Relaxed structures: Sc2AsO

The amount of Cl in Sc2AsO was varied, by putting it in place of one O atom in cells of 28 and 16 atoms. In each cell the atoms and the lattice relaxed.

Sc2AsO (R-3m), relaxed in PBEsol (our DFT code):
{"group": "R-3m", "cell": {"a": 3.459, "c": 17.335}, "sites": [["As", "3a", 0, 0, 0], ["O", "3b", 0, 0, 0.5], ["Sc", "6c", 0, 0, 0.2359]]}

Sc2AsO (R-3m), relaxed in r2SCAN+D3(BJ) (our DFT code):
{"group": "R-3m", "cell": {"a": 3.492, "c": 17.234}, "sites": [["As", "3a", 0, 0, 0], ["O", "3b", 0, 0, 0.5], ["Sc", "6c", 0, 0, 0.2369]]}

Sc2AsO (R-3m), relaxed in HISS (our DFT code):
{"group": "R-3m", "cell": {"a": 3.506, "c": 17.206}, "sites": [["As", "3a", 0, 0, 0], ["O", "3b", 0, 0, 0.5], ["Sc", "6c", 0, 0, 0.2378]]}

Sc2AsO (R-3m), relaxed in HSE06 (our DFT code):
{"group": "R-3m", "cell": {"a": 3.507, "c": 17.29}, "sites": [["As", "3a", 0, 0, 0], ["O", "3b", 0, 0, 0.5], ["Sc", "6c", 0, 0, 0.2374]]}

Sc2AsO (R-3m), relaxed in AM05 (SIESTA):
{"group": "R-3m", "cell": {"a": 3.473, "c": 17.356}, "sites": [["As", "3a", 0, 0, 0], ["O", "3b", 0, 0, 0.5], ["Sc", "6c", 0, 0, 0.2362]]}

Cl substituting for O in Sc2AsO (R-3m), 14.3% Cl, relaxed in r2SCAN (our DFT code):
{"group": "R-3", "cell": {"a": 9.456, "c": 17.349}, "sites": [["As", "3b", 0, 0, 0.5], ["As", "18f", 0.0536, 0.8201, 0.1614], ["Cl", "3a", 0, 0, 0], ["O", "18f", 0.0451, 0.8092, 0.6669], ["Sc", "6c", 0, 0, 0.2659], ["Sc", "18f", 0.0539, 0.814, 0.405], ["Sc", "18f", 0.0578, 0.7875, 0.9263]]}

Cl substituting for O in Sc2AsO (R-3m), 14.3% Cl, relaxed in PBEsol (our DFT code):
{"group": "R-3", "cell": {"a": 9.318, "c": 17.314}, "sites": [["As", "3a", 0, 0, 0], ["As", "18f", 0.0533, 0.232, 0.662], ["Cl", "3b", 0, 0, 0.5], ["O", "18f", 0.0444, 0.2354, 0.1664], ["Sc", "6c", 0, 0, 0.2322], ["Sc", "18f", 0.0523, 0.2395, 0.9045], ["Sc", "18f", 0.0571, 0.2697, 0.4275]]}

Cl substituting for O in Sc2AsO (R-3m), 14.3% Cl, relaxed in r2SCAN+D3(BJ) (our DFT code):
{"group": "R-3", "cell": {"a": 9.398, "c": 17.26}, "sites": [["As", "3a", 0, 0, 0], ["As", "18f", 0.0535, 0.2334, 0.6615], ["Cl", "3b", 0, 0, 0.5], ["O", "18f", 0.045, 0.2357, 0.1668], ["Sc", "6c", 0, 0, 0.2339], ["Sc", "18f", 0.0534, 0.2397, 0.9048], ["Sc", "18f", 0.0576, 0.2698, 0.4265]]}

Cl substituting for O in Sc2AsO (R-3m), 14.3% Cl, relaxed in HISS (our DFT code):
{"group": "R-3", "cell": {"a": 9.445, "c": 17.222}, "sites": [["As", "3b", 0, 0, 0.5], ["As", "18f", 0.0535, 0.8206, 0.1605], ["Cl", "3a", 0, 0, 0], ["O", "18f", 0.0448, 0.809, 0.6673], ["Sc", "6c", 0, 0, 0.2655], ["Sc", "18f", 0.0563, 0.8147, 0.4057], ["Sc", "18f", 0.0588, 0.7866, 0.926]]}

Cl substituting for O in Sc2AsO (R-3m), 14.3% Cl, relaxed in HSE06 (our DFT code):
{"group": "R-3", "cell": {"a": 9.445, "c": 17.305}, "sites": [["As", "3a", 0, 0, 0], ["As", "18f", 0.0535, 0.2324, 0.6609], ["Cl", "3b", 0, 0, 0.5], ["O", "18f", 0.0447, 0.2366, 0.167], ["Sc", "6c", 0, 0, 0.2335], ["Sc", "18f", 0.0554, 0.2409, 0.9055], ["Sc", "18f", 0.0586, 0.2721, 0.4263]]}

Cl substituting for O in Sc2AsO (R-3m), 25% Cl, relaxed in r2SCAN (our DFT code):
{"group": "R-3m", "cell": {"a": 7.229, "c": 17.436}, "sites": [["As", "3b", 0, 0, 0.5], ["As", "9d", 0, 0.5, 0.5], ["Cl", "3a", 0, 0, 0], ["O", "9e", 0, 0.5, 0], ["Sc", "6c", 0, 0, 0.2611], ["Sc", "18h", 0.0266, 0.5133, 0.2602]]}

Cl substituting for O in Sc2AsO (R-3m), 25% Cl, relaxed in PBEsol (our DFT code):
{"group": "R-3m", "cell": {"a": 7.116, "c": 17.397}, "sites": [["As", "3b", 0, 0, 0.5], ["As", "9d", 0, 0.5, 0.5], ["Cl", "3a", 0, 0, 0], ["O", "9e", 0, 0.5, 0], ["Sc", "6c", 0, 0, 0.2623], ["Sc", "18h", 0.024, 0.512, 0.2615]]}

Cl substituting for O in Sc2AsO (R-3m), 25% Cl, relaxed in r2SCAN+D3(BJ) (our DFT code):
{"group": "R-3m", "cell": {"a": 7.182, "c": 17.347}, "sites": [["As", "3b", 0, 0, 0.5], ["As", "9d", 0, 0.5, 0.5], ["Cl", "3a", 0, 0, 0], ["O", "9e", 0, 0.5, 0], ["Sc", "6c", 0, 0, 0.2615], ["Sc", "18h", 0.0257, 0.5129, 0.2605]]}

Cl substituting for O in Sc2AsO (R-3m), 25% Cl, relaxed in HISS (our DFT code):
{"group": "R-3m", "cell": {"a": 7.216, "c": 17.333}, "sites": [["As", "3b", 0, 0, 0.5], ["As", "9d", 0, 0.5, 0.5], ["Cl", "3a", 0, 0, 0], ["O", "9e", 0, 0.5, 0], ["Sc", "6c", 0, 0, 0.2606], ["Sc", "18h", 0.0284, 0.5142, 0.2597]]}

Cl substituting for O in Sc2AsO (R-3m), 25% Cl, relaxed in HSE06 (our DFT code):
{"group": "R-3m", "cell": {"a": 7.217, "c": 17.402}, "sites": [["As", "3b", 0, 0, 0.5], ["As", "9d", 0, 0.5, 0.5], ["Cl", "3a", 0, 0, 0], ["O", "9e", 0, 0.5, 0], ["Sc", "6c", 0, 0, 0.2608], ["Sc", "18h", 0.0273, 0.5136, 0.2602]]}

Cl substituting for O in Sc2AsO (R-3m), 25% Cl, relaxed in AM05 (SIESTA):
{"group": "R-3m", "cell": {"a": 7.149, "c": 17.419}, "sites": [["As", "3b", 0, 0, 0.5], ["As", "9d", 0, 0.5, 0.5], ["Cl", "3a", 0, 0, 0], ["O", "9e", 0, 0.5, 0], ["Sc", "6c", 0, 0, 0.2619], ["Sc", "18h", 0.0244, 0.5122, 0.2612]]}
